Relaxed structures from a DFT study of an O vacancy near the interface of amorphous HfO2 on amorphous In3GaZn2O8

They can include metastable forms and reference structures, such as a clean host or a free molecule. Learned potentials proposed many of the starting structures, and made any amorphous part.

A periodic cell (Ga10Hf40In30O159Zn20, charge +2), relaxed in r2SCAN:
259
Lattice="11 0 0 0 11 0 0 0 26.6804" pbc="T T T"
O 4.272 5.649 0.338
In 1.673 9.306 0.296
O 5.045 10.95 0.483
Ga 0.863 4.085 0.718
O 3.439 8.251 0.706
O 10.535 5.417 0.902
Zn 5.066 1.832 1.044
In 9.646 1.841 0.952
O 0.392 7.832 1.149
O 6.976 5.319 1.443
Zn 6.934 7.446 1.463
O 7.413 9.675 1.489
O 8.873 7.363 1.649
In 9.625 9.407 1.814
O 0.545 2.649 1.911
O 0.717 10.25 1.948
O 1.936 5.032 2
In 4.824 9.518 1.999
In 3.654 6.46 2.14
In 1.782 1.004 2.313
In 8.87 5.278 2.323
Zn 7.239 0.398 2.371
O 3.553 2.153 2.4
Ga 0.722 6.448 2.388
O 9.25 0.418 2.494
O 6.37 2.235 2.531
Zn 5.934 4.095 2.469
O 9.105 3.213 2.742
O 5.354 7.608 2.75
O 3.121 10.406 3.015
Zn 3.03 3.788 3.329
O 2.111 7.312 3.288
O 4.602 5.002 3.485
O 5.789 10.682 3.57
O 10.522 5.874 3.666
Zn 4.322 0.909 3.817
In 1.556 9.2 3.785
O 10.29 9.091 3.911
Zn 7.748 2.442 3.969
In 10.951 3.502 3.979
O 0.682 1.324 4.25
O 7.893 5.633 4.23
In 9.95 0.131 4.547
In 5.759 6.585 4.668
In 9.234 7.373 4.669
O 1.849 3.89 4.834
O 8.004 0.688 4.941
O 7.27 8.098 4.852
O 3.497 1.377 5.443
In 6.638 9.932 5.368
O 9.76 3.658 5.649
O 7.027 3.093 5.661
O 3.846 6.896 5.731
Ga 8.055 4.656 5.848
O 1.858 9.163 5.84
In 1.543 1.355 6.229
In 2.597 5.258 6.243
O 6.289 5.489 6.347
O 4.736 9.711 6.369
O 10.721 0.102 6.518
O 9.859 7.997 6.543
Ga 3.39 8.433 6.627
Ga 4.231 0.432 6.863
Zn 5.465 3.582 6.855
In 7.609 1.449 6.963
Zn 0.298 9.207 6.987
O 7.482 10.373 7.221
O 5.546 1.568 7.407
O 8.783 5.368 7.424
O 0.971 5.585 7.441
O 3.785 4.188 7.51
In 10.524 4.031 7.681
O 2.695 0.38 7.843
O 0.834 2.349 7.943
Ga 9.093 7.116 7.924
O 9.057 2.34 8.092
Zn 6.411 6.043 8.152
O 2.952 8.098 8.431
In 10.308 0.601 8.566
O 7.494 7.601 8.737
O 6.331 4.055 8.775
O 0.507 9.77 8.876
Zn 1.361 6.703 8.989
In 7.013 9.72 9.114
O 10.346 7.05 9.273
Zn 5.386 1.319 9.42
Zn 2.079 2.067 9.405
In 2.622 9.961 9.463
In 4.327 4.443 9.558
O 4.902 10.396 9.598
O 7.256 1.172 9.71
O 9.058 10.048 9.737
In 7.994 3.355 9.767
O 10.006 4.276 9.801
O 5.302 6.394 9.762
O 3.968 2.448 9.912
O 2.645 5.638 10.179
Ga 10.493 8.803 10.27
O 10.416 1.245 10.514
In 3.707 7.368 10.646
O 1.256 7.904 10.732
O 2.273 0.531 10.754
Ga 9.753 5.94 10.785
In 6.955 7.088 11.033
O 1.626 3.021 11.201
O 7.958 5.282 11.166
O 6.585 9.119 11.152
In 8.524 0.581 11.259
O 9.114 7.684 11.342
In 10.584 3.077 11.607
O 3.443 9.162 11.566
Ga 5.075 10.132 11.579
Zn 0.722 0.398 11.845
O 8.47 2.71 11.776
In 3.536 1.952 11.969
O 4.028 4.093 12.095
In 2.026 4.864 12.078
O 10.803 9.696 12.068
O 5.398 0.896 12.244
O 10.845 5.279 12.171
O 5.246 6.836 12.475
In 1.346 8.349 12.78
Zn 8.057 4.253 12.902
O 10.769 1.518 13.15
In 9.104 8.807 13.112
O 8.059 10.715 13.058
Ga 4.966 5.169 13.209
O 2.282 6.512 13.416
O 2.586 1.015 13.613
O 5.13 9.841 13.63
O 6.392 4.189 13.785
O 1.184 3.926 13.944
O 10.662 7.576 13.922
Zn 5.767 8.033 13.987
O 7.641 7.746 14.071
Hf 6.323 0.388 14.2
O 9.224 4.657 14.392
Hf 0.024 5.655 14.356
Zn 3.344 10.364 14.363
Zn 9.712 0.736 14.654
Hf 1.117 2.061 14.674
O 2.193 8.784 14.727
O 4.314 5.324 14.974
O 5.223 1.962 15.061
O 8.032 0.438 15.425
Hf 3.095 6.956 15.356
O 0.433 10.973 15.37
Zn 8.265 6.771 15.542
O 10.351 2.437 15.682
Hf 5.813 3.935 15.731
O 4.843 7.984 15.72
O 1.475 5.871 15.927
O 5.748 10.69 16.1
O 2.406 2.381 16.228
O 9.97 6.003 16.263
O 3.079 10.694 16.346
O 7.48 2.84 16.401
Hf 9.225 3.936 16.395
O 6.997 5.448 16.375
Hf 1.292 9.743 16.609
Hf 4.277 1.245 16.747
O 7.612 7.959 17.108
Hf 5.796 8.962 17.238
Hf 7.808 0.971 17.321
O 4.591 3.484 17.314
O 2.456 7.823 17.329
O 10.774 8.282 17.393
O 0.089 4.125 17.585
O 9.551 10.663 17.637
Hf 0.543 6.383 17.66
Hf 1.984 3.319 17.913
O 5.843 1.27 18.115
O 8.617 4.634 18.26
Hf 7.072 6.028 18.347
O 9.227 2.019 18.374
O 5.244 7.334 18.4
Hf 9.046 8.812 18.366
O 7.284 10.117 18.545
O 1.36 10.641 18.48
O 3.332 1.886 18.671
O 2.103 5.195 18.743
O 4.596 9.817 18.745
O 0.832 2.165 19.119
Hf 10.557 0.499 19.205
Hf 3.449 8.072 19.156
Hf 5.197 3.013 19.318
Hf 10.069 3.663 19.431
O 6.021 4.796 19.381
O 10.584 5.806 19.57
O 8.326 7.151 19.551
O 1.347 7.742 19.789
O 10.013 9.525 20.01
Hf 2.649 0.526 20.068
O 6.82 2.112 20.095
Hf 6.17 10.965 20.087
Hf 1.422 5.791 20.633
O 3.542 6.605 20.564
O 4.585 1.05 20.706
O 3.008 9.559 20.742
O 9.892 1.851 20.819
O 8.663 4.21 20.899
O 0.802 0.104 20.995
O 4.391 3.695 21.105
O 0.492 3.967 21.061
Hf 9.179 6.193 21.239
Hf 0.664 9.043 21.277
O 7.823 0.222 21.379
Hf 8.027 2.346 21.625
O 5.91 9.533 21.554
O 2.434 1.903 21.655
O 0.008 6.899 21.956
Hf 0.515 2.111 22.104
Hf 4.214 5.494 22.122
O 8.02 7.604 22.134
O 2.253 5.578 22.503
Hf 4.129 9.095 22.548
Hf 4.278 2.145 22.615
Hf 8.004 9.592 22.572
O 2.027 8.495 22.792
O 10.098 9.408 22.767
O 5.113 7.155 22.919
O 6.402 2.229 22.99
O 4.099 0.025 23.084
O 8.643 5.388 23.185
O 9.078 2.447 23.424
O 4.27 4.05 23.568
O 0.643 0.643 23.717
O 0.572 3.238 23.794
Hf 1.336 6.886 23.84
Hf 7.259 6.753 23.944
O 8.54 10.927 24.248
O 7.217 8.761 24.271
Hf 9.774 4.141 24.474
O 3.34 1.91 24.562
Hf 7.521 1.769 24.74
O 3.988 9.063 24.692
Hf 10.431 10.255 24.654
O 6.106 0.283 24.926
O 10.876 5.904 24.878
O 2.877 6.287 24.924
O 5.763 5.795 25.007
Hf 4.112 0.062 25.183
O 0.56 8.482 25.215
Hf 1.218 1.843 25.293
O 8.098 3.583 25.488
Hf 3.923 4.215 25.544
O 8.327 6.488 25.616
Hf 4.471 7.332 25.748
Hf 7.259 9.954 26.104
O 10.822 0.565 26.183
O 10.635 3.125 26.159
O 9.28 9.193 26.234
O 2.367 0.196 26.294
O 5.399 3.104 26.299
O 2.207 3.487 26.276
Zn 6.806 4.728 26.318
Hf 10.048 7.143 26.358
O 6.074 8.267 26.558
O 7.933 0.995 26.65

A periodic cell (Ga10Hf40In30O159Zn20, charge +1, net moment 1 μB), relaxed in r2SCAN:
259
Lattice="11 0 0 0 11 0 0 0 26.6804" pbc="T T T"
O 4.268 5.637 0.329
In 1.678 9.303 0.303
O 5.036 10.937 0.464
Ga 0.861 4.079 0.715
O 3.446 8.245 0.697
O 10.53 5.408 0.886
Zn 5.067 1.822 1.039
In 9.643 1.837 0.955
O 0.402 7.816 1.136
O 6.969 5.314 1.438
Zn 6.933 7.446 1.459
O 7.404 9.671 1.478
O 8.874 7.358 1.615
In 9.628 9.399 1.816
O 0.534 2.639 1.892
O 0.715 10.246 1.937
O 1.935 5.025 1.997
In 4.818 9.52 2.006
In 3.659 6.447 2.141
In 1.769 1.005 2.347
In 8.867 5.278 2.317
Zn 7.247 0.379 2.404
O 3.548 2.154 2.386
Ga 0.727 6.445 2.389
O 9.248 0.408 2.49
O 6.359 2.219 2.53
Zn 5.941 4.087 2.483
O 9.096 3.211 2.733
O 5.359 7.603 2.737
O 3.119 10.405 3.018
Zn 3.028 3.778 3.343
O 2.118 7.311 3.285
O 4.6 4.996 3.488
O 5.787 10.669 3.579
O 10.521 5.865 3.659
Zn 4.337 0.924 3.803
In 1.561 9.195 3.807
O 10.293 9.077 3.907
Zn 7.749 2.441 3.965
In 10.938 3.511 3.983
O 7.885 5.629 4.224
O 0.667 1.344 4.253
In 9.954 0.118 4.556
In 5.758 6.582 4.668
In 9.238 7.37 4.684
O 8.003 0.686 4.937
O 1.844 3.873 4.853
O 7.268 8.09 4.868
O 3.502 1.389 5.428
In 6.642 9.926 5.384
O 7.018 3.094 5.654
O 9.749 3.674 5.66
O 3.855 6.894 5.745
Ga 8.046 4.66 5.849
O 1.868 9.144 5.865
In 1.544 1.412 6.224
In 2.592 5.261 6.245
O 6.283 5.483 6.352
O 4.74 9.715 6.394
O 10.737 0.116 6.529
O 9.855 8.016 6.558
Ga 3.403 8.428 6.642
Ga 4.229 0.445 6.846
Zn 5.456 3.584 6.848
In 7.611 1.456 6.952
Zn 0.302 9.22 6.995
O 7.493 10.381 7.235
O 5.546 1.571 7.413
O 8.765 5.382 7.434
O 0.962 5.595 7.442
O 3.774 4.178 7.514
In 10.51 4.044 7.686
O 2.699 0.421 7.842
Ga 9.08 7.132 7.929
O 0.825 2.37 7.959
O 9.045 2.347 8.105
Zn 6.419 6.043 8.154
O 2.966 8.107 8.459
In 10.308 0.61 8.567
O 6.328 4.057 8.782
O 7.483 7.612 8.752
O 0.516 9.775 8.893
Zn 1.336 6.692 8.996
In 7.014 9.736 9.126
O 10.329 7.055 9.282
Zn 5.38 1.321 9.414
Zn 2.083 2.088 9.407
In 2.627 10 9.444
In 4.327 4.447 9.553
O 4.885 10.399 9.62
O 7.245 1.163 9.731
In 7.987 3.354 9.773
O 10.001 4.284 9.812
O 5.301 6.396 9.766
O 9.064 10.048 9.753
O 3.972 2.454 9.928
O 2.643 5.634 10.174
Ga 10.496 8.803 10.277
O 10.415 1.25 10.519
In 3.686 7.397 10.576
O 1.239 7.871 10.743
O 2.277 0.544 10.765
Ga 9.745 5.945 10.795
In 6.947 7.097 11.033
O 1.625 3.028 11.212
O 7.951 5.288 11.178
O 6.581 9.132 11.165
In 8.526 0.581 11.267
O 9.108 7.687 11.358
In 10.582 3.083 11.605
O 3.426 9.152 11.588
Ga 5.06 10.129 11.59
Zn 0.72 0.401 11.841
O 8.469 2.712 11.785
In 3.536 1.959 11.978
O 4.022 4.096 12.114
In 2.027 4.876 12.074
O 10.815 9.695 12.077
O 10.843 5.283 12.181
O 5.393 0.895 12.264
O 5.264 6.837 12.491
In 1.366 8.352 12.778
Zn 8.059 4.259 12.906
In 9.116 8.811 13.122
O 8.073 10.725 13.075
O 10.769 1.52 13.151
Ga 4.973 5.173 13.212
O 2.267 6.504 13.438
O 2.588 1.017 13.624
O 5.128 9.837 13.638
O 6.394 4.185 13.793
O 10.674 7.583 13.934
O 1.184 3.926 13.951
Zn 5.772 8.031 13.991
O 7.65 7.778 14.104
Hf 6.322 0.387 14.201
O 9.224 4.668 14.399
Hf 0.034 5.662 14.359
Zn 3.344 10.364 14.364
Zn 9.704 0.732 14.645
Hf 1.112 2.063 14.672
O 2.197 8.784 14.736
O 4.318 5.324 14.981
O 5.226 1.964 15.067
O 8.027 0.446 15.436
Hf 3.096 6.953 15.362
O 0.423 10.968 15.37
Zn 8.275 6.769 15.547
O 10.345 2.434 15.682
Hf 5.813 3.937 15.734
O 4.844 7.98 15.726
O 1.481 5.863 15.939
O 5.74 10.686 16.1
O 2.404 2.379 16.228
O 9.977 6.006 16.269
O 3.075 10.695 16.348
O 7.48 2.848 16.41
Hf 9.229 3.939 16.394
O 6.995 5.453 16.376
Hf 1.29 9.742 16.604
Hf 4.274 1.244 16.745
O 7.613 7.958 17.114
Hf 5.798 8.962 17.237
Hf 7.809 0.978 17.327
O 4.583 3.487 17.316
O 2.456 7.82 17.332
O 10.775 8.285 17.393
O 0.093 4.123 17.584
O 9.551 10.665 17.638
Hf 0.547 6.386 17.666
Hf 1.989 3.321 17.911
O 5.841 1.27 18.109
O 8.621 4.637 18.258
Hf 7.076 6.03 18.348
O 9.233 2.021 18.372
O 5.247 7.334 18.404
Hf 9.047 8.814 18.365
O 7.285 10.119 18.542
O 1.36 10.64 18.477
O 3.333 1.883 18.668
O 2.107 5.195 18.744
O 4.597 9.817 18.741
O 0.836 2.164 19.116
Hf 10.561 0.499 19.203
Hf 3.45 8.071 19.156
Hf 5.197 3.011 19.316
Hf 10.074 3.663 19.43
O 6.023 4.794 19.376
O 8.331 7.151 19.549
O 10.586 5.804 19.566
O 1.345 7.74 19.783
O 10.012 9.526 20.008
Hf 2.65 0.524 20.065
O 6.826 2.111 20.083
Hf 6.171 10.964 20.084
Hf 1.424 5.791 20.634
O 3.54 6.605 20.563
O 4.588 1.053 20.698
O 3.01 9.557 20.733
O 9.896 1.849 20.815
O 8.663 4.207 20.891
O 0.805 0.1 20.99
O 4.39 3.696 21.098
O 0.493 3.967 21.056
Hf 9.182 6.19 21.24
Hf 0.664 9.04 21.277
O 7.824 0.221 21.371
O 5.912 9.53 21.542
O 2.435 1.901 21.649
Hf 8.029 2.345 21.62
O 0.01 6.898 21.95
Hf 0.515 2.106 22.105
Hf 4.212 5.491 22.122
O 8.025 7.603 22.126
O 2.252 5.575 22.499
Hf 4.135 9.087 22.541
Hf 4.279 2.141 22.612
Hf 8.014 9.591 22.565
O 2.032 8.491 22.781
O 10.105 9.403 22.757
O 5.123 7.148 22.898
O 6.401 2.228 22.974
O 4.099 0.019 23.069
O 8.642 5.386 23.172
O 9.08 2.448 23.413
O 4.269 4.045 23.561
O 0.64 0.644 23.705
O 0.576 3.238 23.784
Hf 1.339 6.887 23.843
Hf 7.26 6.751 23.94
O 8.548 10.927 24.228
O 7.223 8.761 24.256
Hf 9.777 4.139 24.473
O 3.346 1.906 24.55
Hf 7.522 1.765 24.735
O 4.002 9.051 24.675
Hf 10.433 10.25 24.654
O 6.111 0.277 24.907
O 10.88 5.898 24.867
O 2.885 6.287 24.908
O 5.763 5.787 24.996
Hf 4.113 0.053 25.171
O 0.561 8.475 25.204
Hf 1.217 1.835 25.289
O 8.092 3.583 25.472
Hf 3.927 4.203 25.54
O 8.334 6.476 25.599
Hf 4.474 7.327 25.753
O 10.632 3.118 26.142
Hf 7.26 9.952 26.099
O 2.356 0.174 26.244
O 10.817 0.562 26.169
O 9.279 9.189 26.217
O 5.404 3.087 26.278
O 2.204 3.485 26.262
Zn 6.805 4.722 26.316
Hf 10.049 7.139 26.354
O 6.09 8.25 26.529
O 7.939 0.99 26.627

A periodic cell (Ga10Hf40In30O159Zn20, charge +2), relaxed in HSE06:
259
Lattice="11 0 0 0 11 0 0 0 26.6804" pbc="T T T"
O 4.251 5.701 0.344
In 1.656 9.328 0.297
O 4.978 10.991 0.501
Ga 0.854 4.092 0.716
O 3.427 8.298 0.702
O 10.532 5.435 0.901
In 9.657 1.846 0.954
Zn 5.014 1.855 1.081
O 0.382 7.861 1.145
O 7.001 5.348 1.429
Zn 6.926 7.472 1.466
O 7.421 9.708 1.472
O 8.87 7.388 1.631
In 9.606 9.427 1.807
O 0.541 2.66 1.916
O 0.701 10.284 1.94
O 1.933 5.065 1.964
In 4.79 9.555 2.002
In 3.646 6.5 2.146
In 8.871 5.301 2.333
Zn 7.219 0.425 2.359
In 1.745 1.03 2.395
Zn 5.93 4.126 2.418
Ga 0.709 6.458 2.368
O 9.24 0.439 2.491
O 3.521 2.157 2.455
O 6.377 2.268 2.526
O 5.337 7.651 2.742
O 9.12 3.245 2.759
O 3.084 10.418 3.018
Zn 3.027 3.841 3.303
O 2.09 7.34 3.256
O 4.614 5.04 3.45
O 5.761 10.705 3.565
O 10.503 5.922 3.65
In 1.508 9.207 3.739
Zn 4.268 0.893 3.87
O 10.249 9.115 3.897
Zn 7.737 2.475 3.973
In 10.947 3.526 4.005
O 7.898 5.655 4.246
O 0.646 1.342 4.29
In 9.914 0.145 4.539
In 5.745 6.603 4.668
In 9.209 7.397 4.662
O 1.834 4.004 4.776
O 7.248 8.122 4.831
O 7.978 0.702 4.937
In 6.608 9.944 5.354
O 3.436 1.335 5.5
O 7.032 3.118 5.681
O 9.763 3.687 5.659
O 3.805 6.92 5.672
O 1.813 9.261 5.774
Ga 8.056 4.679 5.867
In 2.575 5.284 6.24
In 1.505 1.183 6.275
O 4.71 9.72 6.339
O 6.294 5.537 6.352
O 10.653 0.059 6.513
O 9.855 7.936 6.544
Ga 3.332 8.469 6.545
Ga 4.218 0.416 6.915
Zn 5.475 3.609 6.877
In 7.588 1.452 6.954
Zn 0.279 9.174 6.984
O 7.429 10.384 7.213
O 5.53 1.583 7.398
O 3.803 4.266 7.501
O 8.783 5.323 7.462
O 0.987 5.53 7.491
In 10.541 3.99 7.68
O 2.697 0.308 7.912
O 0.819 2.275 7.937
Ga 9.112 7.06 7.94
O 9.049 2.316 8.074
Zn 6.345 6.063 8.175
O 2.813 8.108 8.28
In 10.269 0.583 8.565
O 7.502 7.574 8.738
O 6.307 4.091 8.802
O 0.447 9.773 8.865
Zn 1.44 6.73 8.994
In 6.999 9.68 9.095
O 10.367 7.032 9.29
Zn 5.386 1.33 9.416
Zn 2.105 1.947 9.376
In 4.282 4.47 9.543
In 2.588 9.804 9.523
O 4.974 10.398 9.581
O 7.254 1.257 9.725
In 7.987 3.366 9.745
O 9.009 10.049 9.742
O 10.004 4.248 9.795
O 5.249 6.417 9.833
O 3.959 2.466 9.907
O 2.639 5.657 10.262
Ga 10.469 8.806 10.261
O 10.394 1.204 10.515
O 1.273 8.021 10.718
O 2.291 0.455 10.755
Ga 9.767 5.916 10.778
In 6.977 7.068 10.98
In 3.758 7.195 11.104
In 8.487 0.59 11.245
O 1.621 2.966 11.208
O 7.977 5.277 11.165
O 6.613 9.085 11.162
O 9.125 7.668 11.337
O 3.517 9.145 11.54
Ga 5.118 10.125 11.541
In 10.58 3.039 11.556
Zn 0.717 0.387 11.831
O 8.487 2.712 11.762
In 3.535 1.917 11.941
O 4.014 4.062 12.135
In 2.012 4.789 12.113
O 10.771 9.694 12.094
O 5.394 0.877 12.24
O 10.852 5.25 12.169
O 5.375 6.762 12.554
In 1.288 8.326 12.782
Zn 8.022 4.218 12.89
O 8.052 10.728 13.044
O 10.797 1.531 13.147
In 9.086 8.808 13.082
O 2.563 6.605 13.208
Ga 4.962 5.102 13.262
O 2.603 1.023 13.608
O 5.148 9.836 13.641
O 6.383 4.121 13.822
O 10.661 7.512 13.871
O 1.203 3.957 13.97
Zn 5.821 8.05 14.013
Hf 6.331 0.381 14.2
O 7.691 7.825 14.16
Hf 10.938 5.599 14.348
Zn 3.343 10.354 14.333
O 9.165 4.63 14.408
Zn 9.726 0.758 14.647
Hf 1.134 2.053 14.668
O 2.172 8.774 14.693
O 4.31 5.304 15.009
O 5.223 1.937 15.091
Hf 3.121 6.979 15.317
O 8.043 0.455 15.415
O 0.453 10.99 15.383
Zn 8.253 6.764 15.584
O 10.37 2.458 15.663
O 4.852 7.978 15.727
Hf 5.811 3.908 15.769
O 1.448 5.95 15.825
O 5.788 10.68 16.122
O 2.411 2.353 16.237
O 9.959 5.97 16.259
O 3.098 10.662 16.326
O 7.471 2.824 16.433
Hf 9.213 3.911 16.42
O 6.989 5.43 16.399
Hf 1.306 9.742 16.61
Hf 4.284 1.213 16.765
O 7.616 7.939 17.148
Hf 7.809 0.945 17.319
O 4.577 3.453 17.335
O 2.469 7.815 17.311
Hf 5.806 8.955 17.259
O 10.78 8.265 17.388
O 0.112 4.127 17.569
Hf 0.561 6.362 17.618
O 9.546 10.65 17.647
Hf 2.002 3.301 17.913
O 5.849 1.249 18.134
O 9.245 2.017 18.349
O 8.633 4.632 18.269
Hf 7.075 6.019 18.368
O 5.255 7.325 18.413
Hf 9.064 8.797 18.38
O 1.367 10.64 18.472
O 7.29 10.1 18.557
O 3.337 1.864 18.68
O 2.104 5.2 18.703
O 4.595 9.801 18.738
O 0.836 2.165 19.109
Hf 10.57 0.499 19.199
Hf 3.452 8.054 19.153
Hf 5.201 2.989 19.333
Hf 10.092 3.664 19.427
O 6.027 4.769 19.374
O 10.602 5.807 19.559
O 8.335 7.139 19.566
O 1.369 7.748 19.79
O 10.033 9.522 20.007
Hf 2.665 0.513 20.08
O 6.833 2.099 20.098
Hf 6.19 10.969 20.096
O 3.536 6.568 20.542
Hf 1.434 5.797 20.617
O 4.599 1.051 20.707
O 3.031 9.55 20.742
O 9.909 1.855 20.806
O 8.69 4.206 20.895
O 0.815 0.102 20.983
O 0.516 3.966 21.042
O 4.406 3.688 21.116
Hf 9.197 6.189 21.239
Hf 0.675 9.039 21.28
O 7.847 0.221 21.372
Hf 8.046 2.346 21.62
O 5.937 9.543 21.563
O 2.448 1.892 21.659
O 0.027 6.904 21.942
Hf 0.529 2.115 22.098
Hf 4.211 5.487 22.125
O 8.046 7.606 22.136
O 2.253 5.584 22.496
Hf 4.153 9.097 22.548
Hf 4.293 2.146 22.625
Hf 8.019 9.591 22.567
O 2.041 8.497 22.788
O 10.115 9.409 22.763
O 5.132 7.148 22.863
O 6.422 2.22 22.985
O 4.125 0.029 23.084
O 8.65 5.388 23.171
O 9.092 2.449 23.414
O 4.288 4.053 23.58
O 0.639 0.658 23.702
O 0.568 3.243 23.787
Hf 1.346 6.892 23.835
Hf 7.266 6.758 23.932
O 8.552 10.918 24.236
O 7.226 8.761 24.26
Hf 9.776 4.152 24.473
O 3.351 1.91 24.562
Hf 10.45 10.26 24.646
Hf 7.551 1.759 24.726
O 4.017 9.064 24.67
O 10.887 5.91 24.875
O 2.899 6.303 24.907
O 6.121 0.296 24.953
O 5.761 5.839 25.012
Hf 4.116 0.064 25.18
O 0.563 8.486 25.21
Hf 1.222 1.848 25.282
O 8.081 3.588 25.453
Hf 3.902 4.263 25.551
O 8.344 6.493 25.59
Hf 4.474 7.364 25.772
Hf 7.288 9.958 26.091
O 2.336 0.16 26.207
O 10.818 0.584 26.164
O 10.626 3.137 26.161
O 9.296 9.205 26.225
O 2.193 3.5 26.262
Zn 6.806 4.738 26.307
O 5.343 3.185 26.386
Hf 10.049 7.154 26.358
O 7.963 1.008 26.633
O 6.076 8.304 26.555
